Relaxed point defects in YNb2O5N (P1)

Each is one defect in a periodic cell, named by the atoms that it adds and removes. Nearby atoms may have rearranged, and its site needn't be the most stable one. Unless it was free, the lattice is the bulk crystal's, which may come from another functional.

Nb in place of one N atom (N15Nb33O80Y16, charge +2), loosely relaxed in r2SCAN:
144
Lattice="-0.1206 -11.3003 0.0096 10.4336 -5.6861 0.0119 0.0152 0.0048 14.8895" pbc="T T T"
O 9.3 -15.245 1.211
O 3.616 -12.554 1.162
O 6.808 -10.51 1.173
O 1.443 -10.372 1.237
O 9.429 -9.584 1.226
O 1.625 -4.871 1.223
O 6.832 -4.916 1.2
O 4.215 -3.947 1.2
O 6.161 -13.256 1.263
O 8.845 -12.516 1.257
O 4.116 -9.718 1.306
O 6.196 -7.61 1.314
O 0.951 -7.534 1.285
O 3.635 -6.921 1.268
O 8.898 -6.859 1.298
O 1.047 -1.836 1.34
Nb 2.205 -11.758 2.255
Nb 9.936 -13.982 2.401
Nb 4.81 -2.664 2.399
Nb 7.462 -11.75 2.455
Nb 4.77 -8.412 2.471
Nb 9.981 -8.331 2.461
Nb 2.264 -6.133 2.491
Nb 7.456 -6.146 2.495
O 5.676 -12.13 3.351
N 8.289 -13.519 3.523
N 3.123 -7.968 3.49
N 8.392 -7.865 3.567
O 0.536 -6.481 3.569
O 5.742 -6.537 3.567
N 3.184 -2.15 3.572
O 0.664 -0.726 3.625
N 8.311 -10.716 3.812
O 5.743 -9.406 3.833
O 0.364 -9.263 3.838
N 3.19 -5.067 3.782
N 8.282 -5.024 3.808
O 5.786 -3.657 3.751
O 0.567 -3.641 3.754
Nb 7.389 -14.541 4.811
Nb 2.139 -8.919 4.801
Nb 2.301 -3.397 4.835
Nb 2.363 -11.777 4.898
Nb 9.944 -11.186 4.93
Nb 7.468 -8.932 4.873
Nb 4.811 -5.509 4.943
Nb 9.902 -5.454 4.911
Nb 5.14 -11.457 5.074
O 3.545 -10.042 5.714
O 6.462 -13.084 5.846
O 0.991 -4.759 6.004
O 6.224 -4.674 6.049
O 8.764 -15.256 6.064
O 9.332 -12.434 6.138
O 0.955 -10.494 6.08
O 8.876 -9.679 6.069
O 6.811 -7.66 6.103
O 4.185 -6.8 6.101
O 9.399 -6.715 6.146
O 3.645 -4.087 6.107
O 1.568 -2.04 6.088
O 3.953 -12.491 6.19
O 6.229 -10.292 6.203
O 1.568 -7.756 6.201
Y 10.324 -14.244 7.441
Y 5.127 -8.564 7.383
Y 10.36 -8.56 7.406
Y 2.429 -5.923 7.407
Y 7.656 -5.898 7.431
Y 5.154 -2.911 7.399
Y 7.684 -11.512 7.48
Y 2.384 -11.569 7.722
O 8.561 -13.365 8.624
O 3.393 -7.701 8.608
O 8.626 -7.697 8.632
N 5.957 -12.45 8.679
N 5.992 -6.845 8.704
O 3.482 -2.069 8.715
O 9.049 -16.068 8.797
O 9.128 -10.405 8.818
O 3.904 -10.345 8.79
N 1.283 -9.753 8.842
N 6.528 -9.714 8.837
N 0.769 -6.843 8.752
O 3.905 -4.789 8.805
N 1.338 -4.094 8.765
N 6.565 -4.093 8.785
N 0.788 -1.2 8.818
Nb 7.867 -14.645 9.775
Nb 5.451 -11.162 9.819
Nb 7.956 -8.97 9.796
Nb 2.696 -8.936 9.793
Nb 0.252 -5.499 9.812
Nb 5.476 -5.525 9.801
Nb 2.729 -3.374 9.809
Nb 0.132 -11.138 9.867
O 9.586 -14.973 11.106
O 1.844 -10.832 11.111
O 7.12 -10.843 11.087
O 4.382 -9.314 11.107
O 9.653 -9.321 11.124
O 1.933 -5.165 11.075
O 7.173 -5.189 11.065
O 4.468 -3.693 11.091
O 7.064 -13.645 11.31
O 1.885 -7.964 11.337
O 7.125 -7.985 11.342
O 4.482 -12.158 11.371
O 9.739 -12.175 11.393
O 4.536 -6.528 11.372
O 9.768 -6.531 11.417
O 1.939 -2.349 11.351
Nb 5.343 -14.001 12.335
Nb 5.399 -8.34 12.342
Nb 2.794 -11.814 12.418
Nb 8.049 -11.826 12.414
Nb 0.15 -8.314 12.352
Nb 2.851 -6.171 12.405
Nb 8.062 -6.176 12.414
Nb 0.21 -2.656 12.363
O 3.917 -13.29 13.516
O 6.578 -12.58 13.522
O 3.986 -7.614 13.549
O 1.385 -6.895 13.537
O 9.169 -13.285 13.553
O 8.602 -10.561 13.646
O 0.737 -9.574 13.593
O 5.981 -9.6 13.589
O 9.228 -7.61 13.579
O 6.617 -6.918 13.551
O 3.403 -4.905 13.635
O 8.643 -4.901 13.625
O 6.028 -3.97 13.572
O 0.787 -3.927 13.609
O 1.442 -1.238 13.553
O 3.357 -10.553 13.656
Y 7.605 -14.402 14.85
Y 5.159 -11.405 14.841
Y 10.382 -5.732 14.847
Y 2.514 -3.089 14.838
Y 10.382 -11.405 14.877
Y 2.455 -8.711 14.876
Y 7.688 -8.73 14.865
Y 5.152 -5.771 14.881

Nb in place of one N atom (N15Nb33O80Y16, charge +4), loosely relaxed in r2SCAN:
144
Lattice="-0.1206 -11.3003 0.0096 10.4336 -5.6861 0.0119 0.0152 0.0048 14.8895" pbc="T T T"
Y 7.592 -14.39 0.037
Y 5.094 -11.391 0.034
Y 10.325 -11.406 0.043
Y 2.436 -8.743 0.043
Y 7.682 -8.725 0.028
Y 10.404 -5.761 0.015
Y 5.146 -5.747 0.034
Y 2.476 -3.063 0.007
O 9.369 -15.247 1.205
O 1.548 -10.511 1.235
O 6.806 -10.529 1.234
O 4.171 -9.601 1.228
O 9.428 -9.602 1.206
O 1.612 -4.864 1.218
O 6.853 -4.88 1.222
O 4.222 -3.939 1.2
O 6.123 -13.206 1.293
O 3.56 -12.527 1.264
O 8.823 -12.534 1.307
O 0.946 -7.553 1.296
O 6.185 -7.569 1.284
O 3.618 -6.893 1.277
O 8.87 -6.897 1.258
O 1 -1.885 1.256
Nb 10.004 -8.338 2.435
Nb 4.799 -2.674 2.422
Nb 9.933 -14.002 2.459
Nb 2.197 -11.767 2.516
Nb 7.43 -11.781 2.525
Nb 4.766 -8.334 2.451
Nb 2.241 -6.122 2.502
Nb 7.494 -6.144 2.498
N 8.295 -13.564 3.545
N 8.377 -7.897 3.53
O 0.512 -6.489 3.547
O 5.765 -6.533 3.542
N 3.171 -2.242 3.516
O 0.583 -0.858 3.515
O 5.7 -12.18 3.563
N 3.137 -7.883 3.562
N 3.097 -10.713 3.827
N 8.346 -10.716 3.804
O 0.48 -9.284 3.846
O 5.736 -9.34 3.803
N 3.163 -5.074 3.803
N 8.424 -5.068 3.753
O 0.548 -3.667 3.782
O 5.761 -3.704 3.782
Nb 7.36 -14.65 4.8
Nb 2.252 -8.965 4.839
Nb 7.482 -8.962 4.846
Nb 2.293 -3.339 4.812
Nb 4.75 -11.167 4.922
Nb 9.979 -11.142 4.895
Nb 10.016 -5.575 4.88
Nb 4.797 -5.541 4.905
O 0.91 -10.424 6.049
O 6.213 -10.427 6.026
O 6.226 -4.779 6.018
O 1.007 -4.736 6.029
O 8.713 -15.489 6.063
O 6.838 -13.409 6.148
O 9.428 -12.425 6.131
O 3.601 -9.756 6.121
O 8.871 -9.714 6.073
O 6.821 -7.727 6.128
O 9.452 -6.841 6.088
O 3.649 -4.118 6.113
O 1.698 -2.065 6.092
O 4.218 -12.452 6.152
O 1.632 -7.709 6.173
O 4.238 -6.79 6.164
Y 10.246 -14.333 7.043
Y 2.428 -11.633 7.298
Y 5.146 -8.607 7.332
Y 2.522 -5.874 7.314
Y 5.232 -2.979 7.33
Y -0.021 -2.887 7.312
Y 7.69 -11.587 7.367
Y 7.73 -5.968 7.395
O 8.724 -7.736 8.569
O 3.521 -2.125 8.639
N 0.842 -1.036 8.644
O 8.889 -13.431 8.664
N 6.469 -9.901 8.714
O 3.382 -7.749 8.676
N 6.537 -4.261 8.719
N 1.414 -4.201 8.73
O 9.088 -10.344 8.774
O 8.958 -16.094 8.86
N 6.275 -12.752 8.905
O 3.826 -10.569 8.856
N 1.081 -9.322 8.941
N 6.217 -7.127 8.942
O 3.937 -4.925 8.853
Nb 7.665 -14.568 9.735
Nb 7.7 -8.811 9.682
Nb 5.53 -11.334 9.807
Nb 0.099 -11.122 9.801
Nb 2.881 -9.103 9.826
Nb 5.518 -5.664 9.815
Nb 2.845 -3.368 9.818
Nb 0.128 -4.987 9.94
Nb 0.139 -7.846 9.967
O 1.854 -10.769 11.019
O 9.318 -14.791 11.123
O 7.054 -10.806 11.09
O 4.457 -9.321 11.121
O 9.573 -9.265 11.122
O 7.082 -5.127 11.094
O 4.458 -3.698 11.078
O 1.868 -7.91 11.23
O 1.855 -5.074 11.162
O 1.898 -2.326 11.23
O 4.429 -12.184 11.322
O 9.709 -12.103 11.316
O 9.732 -6.485 11.333
O 6.977 -13.616 11.372
O 7.105 -7.969 11.389
O 4.496 -6.512 11.384
Nb 5.3 -14.005 12.394
Nb 2.778 -11.771 12.382
Nb 5.402 -8.324 12.439
Nb 2.845 -6.121 12.418
Nb 8.059 -6.117 12.413
Nb 0.206 -2.595 12.396
Nb 7.975 -11.803 12.452
Nb 0.148 -8.289 12.526
O 3.863 -13.255 13.517
O 6.506 -12.526 13.531
O 0.804 -9.689 13.548
O 9.205 -7.566 13.543
O 1.348 -6.896 13.537
O 6.595 -6.87 13.536
O 1.416 -1.224 13.471
O 9.12 -13.198 13.605
O 3.384 -10.539 13.601
O 8.582 -10.531 13.621
O 3.94 -7.606 13.554
O 3.396 -4.878 13.642
O 8.663 -4.856 13.611
O 0.761 -3.895 13.585
O 6.016 -3.94 13.631
O 5.984 -9.583 13.655

Nb in place of one N atom (N15Nb33O80Y16, charge +6), loosely relaxed in r2SCAN:
144
Lattice="-0.1206 -11.3003 0.0096 10.4336 -5.6861 0.0119 0.0152 0.0048 14.8895" pbc="T T T"
Y 5.105 -11.398 0.04
Y 7.69 -8.731 0.033
Y 5.139 -5.756 0.049
Y 2.488 -3.059 0.019
Y 7.57 -14.412 0.077
Y 10.325 -11.371 0.084
Y 2.499 -8.746 0.127
Y 10.397 -5.78 0.061
O 9.365 -15.255 1.209
O 6.823 -10.536 1.229
O 9.426 -9.604 1.211
O 1.626 -4.859 1.222
O 6.851 -4.892 1.223
O 4.229 -3.946 1.196
O 0.996 -1.887 1.247
O 6.119 -13.2 1.289
O 3.558 -12.542 1.252
O 8.827 -12.538 1.314
O 1.553 -10.513 1.269
O 4.21 -9.624 1.255
O 6.187 -7.572 1.274
O 0.945 -7.549 1.291
O 3.618 -6.914 1.276
O 8.86 -6.918 1.257
Nb 10.012 -8.343 2.445
Nb 4.802 -2.681 2.422
Nb 9.939 -14.007 2.46
Nb 2.212 -11.782 2.521
Nb 7.438 -11.78 2.531
Nb 4.794 -8.337 2.471
Nb 7.493 -6.156 2.5
Nb 2.247 -6.125 2.507
N 8.3 -13.568 3.545
N 8.397 -7.889 3.545
O 5.773 -6.554 3.544
O 0.522 -6.498 3.548
N 3.182 -2.25 3.52
O 0.596 -0.884 3.511
O 5.709 -12.191 3.565
N 3.155 -7.885 3.559
N 8.433 -5.066 3.738
N 3.107 -10.712 3.825
N 8.355 -10.713 3.811
O 5.758 -9.356 3.81
N 3.169 -5.078 3.803
O 0.552 -3.686 3.783
O 5.764 -3.718 3.774
O 0.472 -9.283 3.863
Nb 7.354 -14.664 4.782
Nb 2.262 -8.97 4.827
Nb 2.292 -3.348 4.805
Nb 4.758 -11.162 4.906
Nb 9.989 -11.147 4.888
Nb 7.495 -8.96 4.857
Nb 4.795 -5.561 4.907
Nb 10.01 -5.61 4.861
O 0.903 -10.449 6.029
O 6.207 -10.416 6.032
O 6.216 -4.787 6.009
O 0.999 -4.737 6.042
O 8.686 -15.537 6.062
O 6.857 -13.417 6.143
O 4.222 -12.447 6.141
O 9.43 -12.43 6.129
O 3.593 -9.765 6.122
O 8.863 -9.73 6.094
O 6.817 -7.723 6.129
O 9.444 -6.863 6.084
O 3.638 -4.137 6.115
O 1.703 -2.077 6.094
O 1.637 -7.716 6.166
O 4.227 -6.8 6.171
Y 10.237 -14.365 6.932
Y 2.425 -11.638 7.272
Y 7.687 -11.562 7.33
Y 5.136 -8.613 7.318
Y 2.519 -5.872 7.309
Y 5.204 -2.955 7.258
Y -0.018 -2.889 7.308
Y 7.732 -5.98 7.374
O 8.714 -7.743 8.564
O 3.527 -2.126 8.636
N 0.806 -0.978 8.623
O 8.971 -13.379 8.673
N 6.454 -9.912 8.719
O 3.394 -7.751 8.699
N 6.465 -4.261 8.66
O 9.08 -10.372 8.802
N 1.389 -4.18 8.764
O 8.917 -16.016 8.911
N 6.33 -12.791 8.919
O 3.801 -10.572 8.864
N 1.061 -9.232 8.891
N 6.213 -7.132 8.942
O 3.902 -4.958 8.881
Nb 7.536 -14.6 9.679
Nb 7.683 -8.801 9.68
Nb 5.531 -11.355 9.782
Nb 0.089 -11.09 9.812
Nb 2.882 -9.105 9.829
Nb 0.057 -7.834 9.848
Nb 5.491 -5.689 9.818
Nb 2.855 -3.363 9.823
Nb 0.108 -4.958 9.985
O 1.84 -10.739 11.005
O 7.127 -5.061 11.019
O 7.029 -10.809 11.094
O 4.424 -9.302 11.122
O 9.576 -9.241 11.125
O 4.481 -3.699 11.07
O 9.622 -14.739 11.191
O 1.723 -7.904 11.192
O 1.846 -5.064 11.178
O 1.908 -2.307 11.225
O 4.45 -12.178 11.306
O 9.711 -12.128 11.337
O 9.707 -6.466 11.305
O 7.038 -13.678 11.383
O 7.09 -7.949 11.379
O 4.488 -6.517 11.372
Nb 5.31 -14.014 12.407
Nb 2.793 -11.766 12.361
Nb 7.964 -11.795 12.43
Nb 5.399 -8.325 12.449
Nb 2.847 -6.113 12.407
Nb 8.048 -6.098 12.404
Nb 0.215 -2.559 12.409
Nb 0.157 -8.281 12.719
O 1.397 -1.171 13.444
O 3.852 -13.262 13.49
O 6.507 -12.539 13.509
O 3.925 -7.612 13.541
O 9.188 -7.539 13.525
O 1.344 -6.879 13.532
O 6.579 -6.844 13.508
O 3.377 -10.543 13.594
O 8.59 -10.549 13.611
O 5.989 -9.585 13.65
O 3.395 -4.879 13.628
O 8.689 -4.831 13.569
O 6.017 -3.957 13.63
O 0.757 -3.862 13.592
O 9.118 -13.221 13.656
O 0.813 -9.638 13.712

Nb in place of one N atom (N15Nb33O80Y16, charge +8), loosely relaxed in r2SCAN:
144
Lattice="-0.1206 -11.3003 0.0096 10.4336 -5.6861 0.0119 0.0152 0.0048 14.8895" pbc="T T T"
O 9.315 -15.256 1.211
O 3.591 -12.564 1.219
O 1.483 -10.501 1.213
O 6.743 -10.515 1.175
O 1.609 -4.902 1.212
O 6.825 -4.907 1.209
O 4.209 -3.941 1.203
O 6.178 -13.29 1.312
O 8.857 -12.516 1.267
O 4.125 -9.673 1.332
O 9.308 -9.668 1.252
O 0.987 -7.59 1.317
O 3.643 -6.952 1.278
O 8.952 -6.854 1.342
O 1.016 -1.976 1.257
O 6.228 -7.613 1.366
Nb 2.01 -12.007 2.077
Nb 9.877 -13.96 2.365
Nb 7.433 -11.74 2.394
Nb 9.859 -8.414 2.447
Nb 2.216 -6.216 2.381
Nb 7.437 -6.164 2.437
Nb 4.861 -2.704 2.388
Nb 4.783 -8.412 2.498
O 5.625 -12.117 3.346
N 8.278 -13.515 3.544
N 3.126 -7.94 3.559
N 8.388 -7.859 3.591
O 5.762 -6.558 3.6
O 0.511 -6.507 3.571
N 3.126 -2.1 3.643
N 3.252 -5.105 3.707
O 0.518 -3.653 3.74
O 0.804 -0.667 3.673
O 0.371 -9.286 3.828
N 8.23 -5.034 3.833
O 5.775 -3.634 3.784
N 8.192 -10.748 3.855
O 5.739 -9.422 3.924
O 3.386 -10.551 4.392
Nb 2.054 -8.922 4.747
Nb 2.274 -3.861 4.758
Nb 7.382 -14.487 4.851
Nb 9.835 -11.24 4.89
Nb 7.496 -8.878 4.935
Nb 9.804 -5.364 4.878
Nb 2.269 -12.205 5.035
Nb 5.244 -11.33 5.021
Nb 4.921 -5.525 5.003
O 6.383 -13.003 5.793
O 1.284 -10.648 5.938
O 1.053 -4.898 5.931
O 8.898 -15.188 6.007
O 8.93 -9.67 6.043
O 9.478 -6.658 6.129
O 6.319 -4.659 6.059
O 3.706 -4.07 6.062
O 9.31 -12.451 6.159
O 3.916 -12.178 6.239
O 6.197 -10.278 6.237
O 1.719 -7.875 6.222
O 6.852 -7.631 6.167
O 4.248 -6.77 6.159
O 1.691 -2.206 6.164
Y 10.345 -8.574 7.504
Y 2.489 -5.916 7.501
Y 7.717 -5.872 7.513
Y 5.144 -2.886 7.48
Y 10.309 -14.173 7.571
Y 7.701 -11.482 7.574
Y 5.216 -8.433 7.582
Y 2.408 -11.544 7.944
O 8.577 -13.276 8.69
N 5.949 -12.43 8.706
O 8.66 -7.659 8.66
O 3.455 -7.597 8.689
O 9.084 -15.956 8.774
O 9.185 -10.335 8.802
O 3.95 -10.221 8.757
N 6.59 -9.728 8.848
N 0.84 -6.851 8.809
N 6.103 -6.816 8.821
O 3.959 -4.718 8.784
N 1.374 -4.112 8.76
N 6.587 -4.058 8.788
O 3.492 -2.046 8.759
N 1.301 -9.73 8.85
N 0.756 -1.174 8.862
Nb 7.85 -14.581 9.813
Nb 5.445 -11.126 9.839
Nb 2.675 -8.852 9.815
Nb 7.97 -8.92 9.836
Nb 0.257 -5.489 9.834
Nb 5.484 -5.47 9.842
Nb 2.724 -3.365 9.848
Nb 0.095 -11.095 9.897
O 9.558 -14.949 11.118
O 1.815 -10.8 11.107
O 7.092 -10.802 11.107
O 4.338 -9.294 11.103
O 9.641 -9.306 11.121
O 1.923 -5.133 11.083
O 7.157 -5.115 11.083
O 4.45 -3.681 11.111
O 7.049 -13.597 11.338
O 9.73 -12.151 11.407
O 4.459 -12.135 11.373
O 7.123 -7.955 11.369
O 1.873 -7.933 11.372
O 4.531 -6.51 11.378
O 9.743 -6.507 11.434
O 1.932 -2.327 11.366
Nb 5.328 -13.975 12.346
Nb 5.373 -8.33 12.33
Nb 2.767 -11.794 12.394
Nb 8.023 -11.808 12.402
Nb 0.129 -8.298 12.366
Nb 2.836 -6.177 12.389
Nb 8.019 -6.17 12.39
Nb 0.191 -2.64 12.364
O 3.933 -13.238 13.55
O 9.18 -13.247 13.579
O 6.581 -12.577 13.555
O 8.576 -10.539 13.638
O 0.716 -9.57 13.603
O 5.942 -9.607 13.573
O 3.99 -7.598 13.553
O 9.227 -7.581 13.597
O 1.398 -6.903 13.563
O 6.612 -6.929 13.569
O 3.412 -4.916 13.628
O 8.59 -4.88 13.608
O 5.996 -3.956 13.58
O 0.763 -3.941 13.586
O 1.445 -1.248 13.562
O 3.325 -10.542 13.656
Y 10.308 -5.729 14.712
Y 2.543 -3.164 14.703
Y 7.596 -14.4 14.787
Y 5.111 -11.387 14.78
Y 10.345 -11.41 14.791
Y 2.478 -8.725 14.813
Y 7.645 -8.747 14.786
Y 5.147 -5.775 14.838

Nb in place of one N atom (N15Nb33O80Y16, charge -2), loosely relaxed in r2SCAN:
144
Lattice="-0.1206 -11.3003 0.0096 10.4336 -5.6861 0.0119 0.0152 0.0048 14.8895" pbc="T T T"
Y 7.587 -14.388 0.042
Y 10.325 -11.416 0.037
Y 2.414 -8.694 0.017
Y 7.648 -8.723 0.058
Y 5.16 -5.793 0.054
O 3.591 -12.56 1.133
O 9.315 -15.244 1.208
O 6.818 -10.534 1.199
O 1.443 -10.385 1.207
O 4.137 -9.651 1.211
O 9.432 -9.584 1.197
O 0.886 -7.524 1.232
O 3.6 -6.895 1.244
O 1.603 -4.874 1.166
O 6.839 -4.905 1.219
O 4.22 -3.951 1.221
O 1.002 -1.897 1.23
O 6.126 -13.22 1.287
O 8.769 -12.515 1.269
O 6.166 -7.613 1.312
O 8.873 -6.874 1.284
Nb 2.087 -11.846 2.211
Nb 9.911 -13.967 2.443
Nb 4.785 -2.646 2.44
Nb 4.606 -8.404 2.532
Nb 9.93 -8.34 2.5
Nb 7.433 -6.184 2.528
Nb 2.234 -6.124 2.505
Nb 7.38 -11.771 2.562
O 5.568 -12.05 3.443
N 2.867 -7.93 3.352
N 8.212 -13.539 3.488
N 8.316 -7.944 3.516
O 0.45 -6.463 3.481
N 3.155 -2.181 3.498
O 0.476 -0.919 3.464
O 5.665 -6.542 3.555
N 8.35 -10.74 3.836
O 5.856 -9.319 3.797
N 3.169 -5.08 3.796
N 8.285 -5.105 3.814
O 0.531 -3.686 3.78
O 5.765 -3.646 3.797
O 0.28 -9.243 3.881
Nb 4.673 -10.791 4.749
Nb 7.421 -14.625 4.839
Nb 2.115 -11.972 4.798
Nb 2.297 -9.155 4.751
Nb 2.283 -3.413 4.832
Nb 9.92 -16.745 4.94
Nb 9.985 -11.199 4.929
Nb 7.499 -8.99 4.943
Nb 4.818 -5.465 4.934
O 3.906 -12.187 6.036
O 3.775 -9.44 6.044
O 1.025 -4.789 6.017
O 8.819 -15.323 6.105
O 6.748 -13.32 6.077
O 9.379 -12.447 6.14
O 1.122 -10.481 6.128
O 6.262 -10.32 6.093
O 8.916 -9.729 6.122
O 1.627 -7.743 6.115
O 6.89 -7.641 6.118
O 6.26 -4.701 6.057
O 3.696 -4.02 6.083
O 4.26 -6.714 6.155
O 9.497 -6.728 6.172
O 1.581 -2.125 6.205
Y 5.089 -14.127 7.308
Y -0.001 -8.534 7.303
Y 7.633 -11.563 7.379
Y 10.368 -8.572 7.432
Y 5.215 -8.52 7.399
Y 2.438 -6.003 7.351
Y 7.73 -5.88 7.387
Y 2.44 -11.565 7.686
O 8.61 -13.39 8.606
N 5.967 -12.454 8.7
O 3.447 -7.716 8.656
O 8.646 -7.727 8.652
N 0.799 -6.858 8.74
N 6.074 -6.793 8.713
O 3.505 -2.109 8.65
O 9.107 -10.469 8.832
N 1.283 -9.734 8.846
N 6.535 -9.727 8.84
O 3.87 -4.855 8.836
N 1.324 -4.103 8.782
N 6.541 -4.035 8.782
N 0.831 -1.199 8.832
O 9.021 -16.131 8.86
O 3.891 -10.405 8.882
Nb 7.887 -14.64 9.748
Nb 5.48 -11.168 9.842
Nb 2.712 -8.959 9.801
Nb 7.969 -9.005 9.802
Nb 0.257 -5.525 9.8
Nb 5.492 -5.497 9.791
Nb 2.746 -3.389 9.774
Nb 0.165 -11.134 9.864
O 9.606 -14.96 11.111
O 1.865 -10.833 11.117
O 7.144 -10.838 11.1
O 4.411 -9.309 11.13
O 9.677 -9.321 11.11
O 1.94 -5.184 11.075
O 7.174 -5.176 11.079
O 4.483 -3.68 11.088
O 7.077 -13.644 11.311
O 1.899 -7.978 11.347
O 7.142 -7.991 11.342
O 1.951 -2.368 11.332
O 4.5 -12.162 11.382
O 9.743 -12.177 11.397
O 4.555 -6.52 11.375
O 9.775 -6.52 11.415
Nb 5.36 -14.007 12.347
Nb 2.805 -11.829 12.428
Nb 8.051 -11.843 12.434
Nb 0.159 -8.305 12.361
Nb 5.415 -8.33 12.365
Nb 2.865 -6.175 12.409
Nb 8.069 -6.179 12.411
Nb 0.221 -2.656 12.364
O 3.895 -13.321 13.497
O 6.557 -12.566 13.527
O 3.97 -7.633 13.541
O 1.37 -6.875 13.522
O 6.606 -6.899 13.542
O 1.42 -1.226 13.519
O 9.152 -13.298 13.556
O 3.358 -10.563 13.649
O 8.593 -10.564 13.639
O 0.731 -9.576 13.592
O 5.993 -9.596 13.601
O 9.213 -7.624 13.566
O 3.43 -4.916 13.635
O 8.631 -4.9 13.627
O 6.039 -3.956 13.597
O 0.79 -3.939 13.581
Y 5.158 -11.386 14.895
Y 10.348 -5.739 14.862
Y 2.515 -3.125 14.859

Nb in place of one N atom (N15Nb33O80Y16, charge -4), loosely relaxed in r2SCAN:
144
Lattice="-0.1206 -11.3003 0.0096 10.4336 -5.6861 0.0119 0.0152 0.0048 14.8895" pbc="T T T"
Y 5.152 -11.376 0.033
Y 2.424 -8.685 0.019
Y 2.515 -3.114 0.006
Y 7.596 -14.386 0.071
Y 10.324 -11.406 0.061
Y 7.652 -8.73 0.083
Y 5.167 -5.783 0.078
O 3.591 -12.547 1.136
O 4.164 -9.613 1.129
O 9.321 -15.256 1.216
O 6.844 -10.546 1.202
O 1.44 -10.35 1.206
O 9.453 -9.577 1.181
O 0.884 -7.51 1.215
O 3.585 -6.892 1.21
O 1.615 -4.865 1.167
O 6.853 -4.913 1.228
O 4.241 -3.932 1.227
O 1.022 -1.884 1.22
O 6.127 -13.219 1.265
O 8.765 -12.532 1.267
O 6.168 -7.606 1.308
O 8.872 -6.88 1.271
Nb 2.117 -11.786 2.259
Nb 9.918 -13.96 2.439
Nb 4.584 -8.417 2.539
Nb 9.966 -8.327 2.489
Nb 7.433 -6.215 2.537
Nb 2.24 -6.139 2.504
Nb 4.772 -2.606 2.467
Nb 7.335 -11.808 2.598
N 2.845 -7.945 3.325
O 5.502 -12.074 3.406
O 0.458 -0.906 3.427
N 8.213 -13.556 3.468
N 8.32 -7.968 3.493
O 5.641 -6.583 3.549
O 0.444 -6.465 3.472
N 3.085 -2.187 3.478
O 5.845 -9.341 3.795
N 3.152 -5.095 3.816
O 0.501 -3.708 3.797
O 5.71 -3.665 3.837
N 8.328 -10.773 3.865
O 0.25 -9.231 3.912
N 8.223 -5.123 3.857
Nb 4.592 -10.732 4.735
Nb 2.304 -9.192 4.737
Nb 7.398 -14.632 4.828
Nb 2.081 -11.986 4.806
Nb 2.269 -3.43 4.837
Nb 9.928 -16.726 4.928
Nb 9.979 -11.209 4.925
Nb 7.499 -9.007 4.931
Nb 4.825 -5.467 4.925
O 3.89 -12.189 6.016
O 1.008 -4.788 6.035
O 8.807 -15.318 6.108
O 6.737 -13.32 6.085
O 9.366 -12.449 6.15
O 1.119 -10.474 6.149
O 6.269 -10.313 6.085
O 8.918 -9.724 6.123
O 3.742 -9.442 6.111
O 1.621 -7.717 6.103
O 6.908 -7.64 6.108
O 6.25 -4.7 6.081
O 3.683 -4.044 6.097
O 4.279 -6.719 6.165
O 9.515 -6.718 6.181
O 1.596 -2.143 6.233
Y 0.01 -8.53 7.271
Y 2.447 -6.01 7.325
Y 5.206 -2.83 7.281
Y 7.621 -11.562 7.356
Y 10.367 -8.569 7.42
Y 5.232 -8.514 7.383
Y 7.745 -5.873 7.359
Y 2.449 -11.559 7.673
O 8.618 -13.395 8.604
O 3.507 -2.112 8.649
N 5.964 -12.452 8.695
O 3.46 -7.718 8.659
O 8.653 -7.731 8.657
N 0.809 -6.857 8.733
N 6.089 -6.783 8.703
O 9.104 -10.482 8.833
N 1.279 -9.721 8.848
N 6.535 -9.722 8.841
O 3.872 -4.863 8.842
N 1.321 -4.092 8.786
N 6.54 -4.022 8.789
N 0.837 -1.191 8.829
O 9.016 -16.147 8.87
O 3.886 -10.418 8.898
Nb 7.898 -14.642 9.745
Nb 5.487 -11.166 9.841
Nb 2.716 -8.961 9.8
Nb 7.978 -9.013 9.803
Nb 0.266 -5.526 9.794
Nb 5.506 -5.494 9.788
Nb 2.752 -3.395 9.772
Nb 0.174 -11.13 9.864
O 9.617 -14.958 11.109
O 1.882 -10.833 11.107
O 7.151 -10.835 11.101
O 4.424 -9.307 11.128
O 9.689 -9.322 11.11
O 1.945 -5.186 11.072
O 7.183 -5.179 11.084
O 4.494 -3.679 11.09
O 7.087 -13.647 11.311
O 1.907 -7.976 11.345
O 7.154 -7.992 11.338
O 1.957 -2.369 11.325
O 4.513 -12.166 11.382
O 9.742 -12.18 11.387
O 4.564 -6.515 11.369
O 9.783 -6.519 11.416
Nb 5.369 -14.004 12.352
Nb 2.814 -11.835 12.427
Nb 8.055 -11.845 12.437
Nb 0.166 -8.297 12.363
Nb 5.426 -8.325 12.364
Nb 2.877 -6.168 12.415
Nb 8.08 -6.179 12.422
Nb 0.23 -2.656 12.371
O 3.889 -13.331 13.489
O 6.551 -12.551 13.516
O 3.967 -7.631 13.524
O 1.362 -6.859 13.509
O 6.604 -6.886 13.536
O 1.415 -1.214 13.506
O 9.145 -13.305 13.55
O 3.363 -10.562 13.633
O 8.605 -10.566 13.635
O 0.735 -9.572 13.588
O 6.005 -9.588 13.604
O 9.207 -7.637 13.559
O 3.441 -4.911 13.64
O 8.648 -4.905 13.635
O 0.804 -3.933 13.587
O 6.054 -3.948 13.605
Y 10.37 -5.737 14.894
